Relaxed structures from a DFT study of Si on Ga's site next to a vacancy of N in GaN (P63mc)

They can include metastable forms and reference structures, such as a clean host or a free molecule. Learned potentials proposed many of the starting structures, and made any amorphous part.

A periodic cell (Ga77N77Si, charge +3, net moment 1 μB), relaxed in HSE06:
155
Lattice="11.1438 -2.7574 5.1846 -1.592 -8.2721 10.3692 6.3679 -5.5148 -10.3692" pbc="T T T"
N 7.95 -6.427 -8.424
Ga 6.369 -7.368 -7.76
N 6.373 -7.352 -5.819
N 9.559 -7.349 -5.826
N 12.769 -7.349 -5.822
N 4.78 -4.595 -5.815
Ga 6.375 -9.196 -5.194
Ga 4.78 -6.456 -5.163
Ga 7.965 -6.456 -5.163
Ga 11.154 -6.433 -5.186
N 6.372 -9.19 -3.227
N 9.554 -9.189 -3.233
N 12.741 -9.189 -3.231
N 15.932 -9.184 -3.24
N 4.776 -6.434 -3.224
N 7.959 -6.435 -3.224
N 11.146 -6.432 -3.236
N 3.184 -3.676 -3.222
N 6.368 -3.677 -3.236
Ga 4.775 -10.09 -2.687
Ga 7.972 -10.105 -2.602
Ga 11.142 -10.111 -2.593
Ga 14.306 -10.132 -2.589
Ga 9.553 -7.354 -2.59
Ga 12.706 -7.361 -2.587
Ga 6.368 -7.348 -2.588
Ga 4.777 -4.595 -2.586
Ga 7.958 -4.596 -2.587
Ga 15.755 -7.449 -2.514
N 6.245 -12.798 -0.614
N 4.775 -10.253 -0.614
N 7.958 -10.111 -0.643
N 11.143 -10.109 -0.64
N 14.332 -10.106 -0.641
N 3.199 -7.383 -0.635
N 6.353 -7.383 -0.634
N 9.55 -7.355 -0.639
N 12.741 -7.352 -0.641
N 4.772 -4.597 -0.636
N 7.95 -4.605 -0.636
N 11.142 -4.6 -0.636
N 3.164 -1.814 -0.633
Si 4.775 -11.95 -0.413
Ga 7.962 -11.92 -0.002
Ga 11.132 -11.944 -0.007
Ga 14.316 -11.947 -0.013
Ga 6.394 -9.203 -0.001
Ga 9.562 -9.186 0
Ga 12.734 -9.192 0.002
Ga 4.774 -6.434 0.002
Ga 7.957 -6.443 -0.003
Ga 11.14 -6.439 0.001
Ga 14.31 -6.425 0.023
Ga 3.181 -3.676 -0.003
Ga 6.363 -3.679 0.002
Ga 9.545 -3.691 -0.013
Ga 1.57 -0.938 -0.001
N 7.947 -11.942 1.945
N 11.14 -11.945 1.949
N 3.185 -9.206 1.945
N 6.369 -9.206 1.946
N 9.549 -14.704 1.958
N 14.323 -11.946 1.956
N 9.546 -9.196 1.953
N 12.736 -9.193 1.955
N 1.59 -6.438 1.952
N 4.776 -6.44 1.955
N 7.963 -6.437 1.952
N 11.145 -6.439 1.954
N 3.182 -3.68 1.95
N 6.367 -3.678 1.956
N 9.552 -3.684 1.957
Ga 9.58 -12.874 2.597
Ga 12.728 -12.862 2.582
Ga 7.974 -10.103 2.613
Ga 11.144 -10.106 2.593
Ga 14.325 -10.103 2.593
Ga 9.556 -7.356 2.594
Ga 12.735 -7.358 2.595
Ga 3.176 -7.324 2.597
Ga 6.378 -7.324 2.598
Ga 1.591 -4.597 2.59
Ga 4.777 -4.596 2.593
Ga 7.954 -4.599 2.588
Ga 11.144 -4.61 2.584
Ga 3.206 -1.863 2.597
Ga 6.365 -1.846 2.59
Ga 6.534 -12.964 2.671
Ga 4.777 -9.918 2.672
N 9.551 -12.866 4.544
N 12.737 -12.869 4.54
N 11.147 -10.112 4.547
N 3.19 -7.357 4.545
N 9.554 -7.351 4.547
N 12.741 -7.36 4.548
N 6.375 -7.35 4.545
N 1.598 -4.595 4.546
N 4.785 -4.593 4.545
N 7.98 -4.57 4.547
N 11.146 -4.597 4.543
N 14.451 -15.556 4.57
N 6.369 -12.867 4.555
N 1.595 -10.112 4.551
N 4.779 -10.11 4.555
N 7.963 -10.11 4.553
Ga 12.733 -14.679 5.182
Ga 14.303 -11.96 5.183
Ga 4.778 -11.948 5.197
Ga 7.979 -11.936 5.209
Ga 11.138 -11.941 5.187
Ga 3.167 -9.182 5.207
Ga 6.392 -9.178 5.208
Ga 9.561 -9.187 5.191
Ga 12.74 -9.199 5.181
Ga 1.599 -6.43 5.173
Ga 4.781 -6.43 5.188
Ga 7.97 -6.427 5.183
Ga 11.148 -6.45 5.185
Ga 3.192 -3.679 5.184
Ga 6.372 -3.676 5.185
Ga 9.576 -3.696 5.182
N 12.749 -14.7 7.128
N 7.959 -11.95 7.147
N 11.149 -11.954 7.14
N 3.183 -9.192 7.146
N 6.367 -9.192 7.147
N 9.552 -9.193 7.146
N 1.596 -6.432 7.141
N 4.775 -6.434 7.14
N 7.962 -6.435 7.137
N 11.144 -6.429 7.14
Ga 0.018 -7.364 7.683
Ga 9.551 -12.869 7.781
Ga 12.725 -12.863 7.795
Ga 1.597 -10.114 7.782
Ga 4.776 -10.113 7.782
Ga 7.96 -10.111 7.783
Ga 11.142 -10.112 7.777
Ga 3.192 -7.354 7.777
Ga 6.364 -7.352 7.777
Ga 9.553 -7.355 7.776
N 4.765 -10.11 9.734
N 7.953 -10.115 9.742
N 11.147 -10.113 9.739
N 3.149 -7.35 9.734
N 6.356 -7.351 9.732
N 9.549 -7.35 9.738
Ga 9.549 -9.194 10.334
Ga 11.137 -11.955 10.361
Ga 3.179 -9.191 10.372
Ga 6.355 -9.19 10.356
N 11.143 -11.955 12.328
N 6.363 -9.189 12.326
N 9.551 -9.192 12.331
Ga 7.941 -10.123 12.865

A periodic cell (Ga77N77Si, charge +2), relaxed in HSE06:
155
Lattice="11.1438 -2.7574 5.1846 -1.592 -8.2721 10.3692 6.3679 -5.5148 -10.3692" pbc="T T T"
N 7.947 -6.419 -8.421
Ga 6.37 -7.365 -7.766
N 6.372 -7.356 -5.821
N 9.56 -7.348 -5.825
N 12.769 -7.349 -5.821
N 4.79 -4.589 -5.839
Ga 6.369 -9.198 -5.187
Ga 4.781 -6.442 -5.182
Ga 7.963 -6.443 -5.182
Ga 11.155 -6.433 -5.185
N 6.361 -9.197 -3.219
N 9.553 -9.19 -3.233
N 12.741 -9.189 -3.231
N 15.935 -9.176 -3.236
N 4.777 -6.431 -3.233
N 7.959 -6.434 -3.233
N 11.154 -6.434 -3.233
N 3.186 -3.675 -3.232
N 6.368 -3.676 -3.23
Ga 4.773 -10.122 -2.638
Ga 7.967 -10.107 -2.6
Ga 11.144 -10.11 -2.594
Ga 14.32 -10.114 -2.589
Ga 6.367 -7.351 -2.595
Ga 9.556 -7.352 -2.595
Ga 12.731 -7.359 -2.589
Ga 15.881 -7.377 -2.579
Ga 4.775 -4.594 -2.589
Ga 7.959 -4.598 -2.588
N 6.234 -12.792 -0.593
N 4.775 -10.265 -0.593
N 7.958 -10.111 -0.643
N 11.143 -10.11 -0.641
N 14.333 -10.108 -0.639
N 3.2 -7.384 -0.638
N 6.353 -7.382 -0.637
N 9.55 -7.354 -0.642
N 12.742 -7.353 -0.641
N 4.77 -4.596 -0.637
N 7.953 -4.604 -0.634
N 11.142 -4.596 -0.635
N 3.165 -1.814 -0.636
Si 4.775 -11.95 -0.129
Ga 7.953 -11.925 0.001
Ga 11.131 -11.947 -0.006
Ga 14.322 -11.95 -0.005
Ga 6.385 -9.207 0.002
Ga 9.559 -9.187 -0.003
Ga 12.736 -9.193 0
Ga 4.774 -6.435 0.002
Ga 7.956 -6.444 -0.002
Ga 11.143 -6.436 -0.003
Ga 14.323 -6.429 0.003
Ga 3.179 -3.672 -0.001
Ga 6.364 -3.678 0.001
Ga 9.546 -3.682 -0.004
Ga 1.57 -0.929 0.003
N 7.937 -11.945 1.947
N 11.134 -11.949 1.949
N 3.19 -9.212 1.948
N 6.362 -9.211 1.947
N 9.551 -14.705 1.956
N 14.329 -11.955 1.964
N 9.548 -9.194 1.951
N 12.738 -9.196 1.954
N 1.596 -6.441 1.951
N 4.775 -6.438 1.954
N 7.957 -6.439 1.953
N 11.145 -6.437 1.952
N 3.18 -3.672 1.953
N 6.366 -3.677 1.955
N 9.552 -3.673 1.965
Ga 6.407 -12.892 2.605
Ga 9.556 -12.873 2.594
Ga 12.726 -12.864 2.584
Ga 4.776 -10.06 2.607
Ga 7.969 -10.105 2.602
Ga 11.144 -10.109 2.59
Ga 14.33 -10.109 2.589
Ga 9.553 -7.355 2.591
Ga 12.737 -7.357 2.589
Ga 3.185 -7.344 2.596
Ga 6.367 -7.343 2.595
Ga 1.593 -4.6 2.592
Ga 4.775 -4.594 2.591
Ga 7.955 -4.597 2.589
Ga 11.143 -4.606 2.586
Ga 3.193 -1.844 2.595
Ga 6.368 -1.843 2.59
N 6.357 -12.862 4.529
N 9.549 -12.867 4.542
N 12.735 -12.868 4.541
N 1.591 -10.11 4.549
N 4.779 -10.122 4.53
N 7.962 -10.11 4.546
N 11.147 -10.111 4.544
N 3.187 -7.356 4.547
N 9.553 -7.351 4.545
N 12.742 -7.36 4.544
N 6.373 -7.349 4.544
N 1.594 -4.597 4.549
N 4.783 -4.592 4.546
N 7.98 -4.57 4.547
N 11.146 -4.598 4.543
N 14.46 -15.55 4.592
Ga 12.742 -14.683 5.187
Ga 14.31 -11.965 5.187
Ga 4.778 -11.948 5.2
Ga 7.965 -11.943 5.187
Ga 11.137 -11.943 5.183
Ga 3.178 -9.19 5.188
Ga 6.379 -9.185 5.187
Ga 9.557 -9.189 5.186
Ga 12.742 -9.2 5.181
Ga 1.593 -6.435 5.181
Ga 4.779 -6.431 5.186
Ga 7.968 -6.426 5.182
Ga 11.148 -6.448 5.183
Ga 3.189 -3.677 5.182
Ga 6.373 -3.675 5.186
Ga 9.576 -3.687 5.187
N 12.76 -14.702 7.132
N 7.957 -11.953 7.135
N 11.147 -11.953 7.137
N 3.186 -9.193 7.137
N 6.365 -9.191 7.135
N 9.552 -9.193 7.14
N 1.584 -6.437 7.149
N 4.773 -6.434 7.14
N 7.962 -6.428 7.136
N 11.145 -6.432 7.137
Ga -0.009 -7.349 7.731
Ga 9.55 -12.868 7.778
Ga 12.727 -12.863 7.788
Ga 1.595 -10.11 7.775
Ga 4.777 -10.109 7.781
Ga 7.957 -10.113 7.772
Ga 11.144 -10.112 7.773
Ga 3.185 -7.355 7.774
Ga 6.367 -7.351 7.775
Ga 9.551 -7.353 7.773
N 4.768 -10.108 9.735
N 7.952 -10.115 9.73
N 11.146 -10.112 9.73
N 3.149 -7.351 9.732
N 6.358 -7.353 9.734
N 9.549 -7.351 9.731
Ga 9.548 -9.194 10.336
Ga 11.138 -11.948 10.368
Ga 3.179 -9.19 10.372
Ga 6.363 -9.192 10.365
N 11.141 -11.943 12.335
N 6.373 -9.194 12.334
N 9.549 -9.194 12.304
Ga 7.966 -10.108 12.916

A periodic cell (Ga77N77Si, charge +1, net moment 1 μB), relaxed in HSE06:
155
Lattice="11.1438 -2.7574 5.1846 -1.592 -8.2721 10.3692 6.3679 -5.5148 -10.3692" pbc="T T T"
N 7.936 -6.378 -8.416
Ga 6.372 -7.346 -7.774
N 6.375 -7.351 -5.823
N 9.562 -7.348 -5.823
N 12.774 -7.346 -5.822
N 4.783 -4.594 -5.785
Ga 6.372 -9.193 -5.199
Ga 4.782 -6.439 -5.172
Ga 7.967 -6.441 -5.17
Ga 11.161 -6.433 -5.187
N 6.367 -9.196 -3.238
N 9.557 -9.191 -3.235
N 12.747 -9.186 -3.234
N 15.95 -9.136 -3.236
N 4.778 -6.438 -3.22
N 7.965 -6.442 -3.219
N 11.169 -6.438 -3.233
N 3.182 -3.674 -3.218
N 6.37 -3.676 -3.201
Ga 4.772 -10.12 -2.66
Ga 7.964 -10.109 -2.604
Ga 11.151 -10.106 -2.596
Ga 14.344 -10.086 -2.596
Ga 6.37 -7.36 -2.588
Ga 9.567 -7.355 -2.593
Ga 12.767 -7.354 -2.593
Ga 4.774 -4.597 -2.582
Ga 7.964 -4.601 -2.584
Ga 16.003 -7.309 -2.548
N 6.249 -12.8 -0.668
N 4.776 -10.248 -0.669
N 7.954 -10.113 -0.646
N 11.144 -10.109 -0.641
N 14.336 -10.104 -0.643
N 3.199 -7.391 -0.636
N 6.353 -7.39 -0.631
N 9.552 -7.357 -0.639
N 12.745 -7.352 -0.641
N 4.767 -4.598 -0.628
N 7.952 -4.61 -0.631
N 11.145 -4.601 -0.641
N 3.158 -1.81 -0.63
Si 4.773 -11.951 -0.145
Ga 7.926 -11.935 0
Ga 11.125 -11.946 -0.005
Ga 14.321 -11.945 -0.017
Ga 6.363 -9.227 0.001
Ga 9.552 -9.193 -0.003
Ga 12.739 -9.192 -0.002
Ga 7.953 -6.452 0.001
Ga 4.774 -6.441 0.003
Ga 11.146 -6.439 -0.004
Ga 14.327 -6.431 0.014
Ga 3.176 -3.667 0.002
Ga 6.363 -3.678 0.001
Ga 9.548 -3.688 -0.012
Ga 1.565 -0.899 0.002
N 14.319 -11.953 1.944
N 3.221 -9.243 1.95
N 1.608 -6.449 1.95
N 9.549 -3.684 1.947
N 9.545 -14.702 1.957
N 7.896 -11.953 1.952
N 11.12 -11.952 1.95
N 6.335 -9.242 1.953
N 9.541 -9.2 1.952
N 12.736 -9.197 1.954
N 7.948 -6.451 1.956
N 4.776 -6.439 1.955
N 11.142 -6.44 1.952
N 3.178 -3.66 1.955
N 6.365 -3.677 1.956
Ga 9.524 -12.868 2.591
Ga 12.722 -12.867 2.578
Ga 6.289 -12.823 2.641
Ga 4.779 -10.2 2.641
Ga 7.953 -10.115 2.598
Ga 11.139 -10.112 2.589
Ga 14.328 -10.117 2.591
Ga 3.2 -7.376 2.59
Ga 6.355 -7.373 2.593
Ga 9.549 -7.359 2.59
Ga 12.735 -7.358 2.594
Ga 1.598 -4.601 2.585
Ga 4.772 -4.593 2.589
Ga 7.955 -4.602 2.586
Ga 11.143 -4.603 2.582
Ga 3.174 -1.818 2.594
Ga 6.366 -1.838 2.588
N 14.445 -15.56 4.512
N 9.552 -12.866 4.543
N 12.741 -12.872 4.535
N 1.597 -10.113 4.546
N 7.963 -10.11 4.549
N 11.149 -10.113 4.543
N 3.191 -7.36 4.542
N 9.556 -7.35 4.544
N 12.741 -7.362 4.548
N 6.377 -7.349 4.545
N 1.598 -4.596 4.54
N 4.786 -4.592 4.544
N 7.986 -4.567 4.545
N 11.147 -4.593 4.539
N 6.369 -12.868 4.586
N 4.781 -10.11 4.586
Ga 12.768 -14.695 5.182
Ga 11.146 -11.95 5.178
Ga 14.332 -11.985 5.183
Ga 4.78 -11.948 5.225
Ga 7.968 -11.946 5.197
Ga 3.182 -9.19 5.197
Ga 6.379 -9.184 5.197
Ga 9.558 -9.19 5.182
Ga 12.746 -9.206 5.181
Ga 1.598 -6.435 5.168
Ga 4.78 -6.433 5.182
Ga 7.97 -6.421 5.178
Ga 11.149 -6.438 5.18
Ga 3.191 -3.675 5.179
Ga 6.378 -3.672 5.182
Ga 9.58 -3.659 5.181
N 12.803 -14.712 7.133
N 7.966 -11.953 7.147
N 11.159 -11.959 7.132
N 3.18 -9.189 7.149
N 6.372 -9.184 7.147
N 9.558 -9.191 7.137
N 1.591 -6.433 7.129
N 4.775 -6.431 7.138
N 7.97 -6.412 7.134
N 11.151 -6.425 7.134
Ga -0.007 -7.35 7.711
Ga 9.562 -12.872 7.775
Ga 12.748 -12.874 7.779
Ga 1.588 -10.106 7.782
Ga 4.777 -10.104 7.784
Ga 7.962 -10.111 7.773
Ga 11.153 -10.116 7.765
Ga 3.181 -7.349 7.776
Ga 6.373 -7.34 7.772
Ga 9.556 -7.346 7.765
N 4.764 -10.107 9.737
N 7.951 -10.116 9.725
N 11.15 -10.115 9.719
N 3.144 -7.345 9.735
N 6.355 -7.347 9.728
N 9.55 -7.348 9.719
Ga 9.551 -9.194 10.323
Ga 11.144 -11.953 10.357
Ga 3.174 -9.186 10.373
Ga 6.36 -9.189 10.356
N 11.141 -11.95 12.317
N 6.364 -9.191 12.315
N 9.549 -9.194 12.274
Ga 7.962 -10.111 12.893
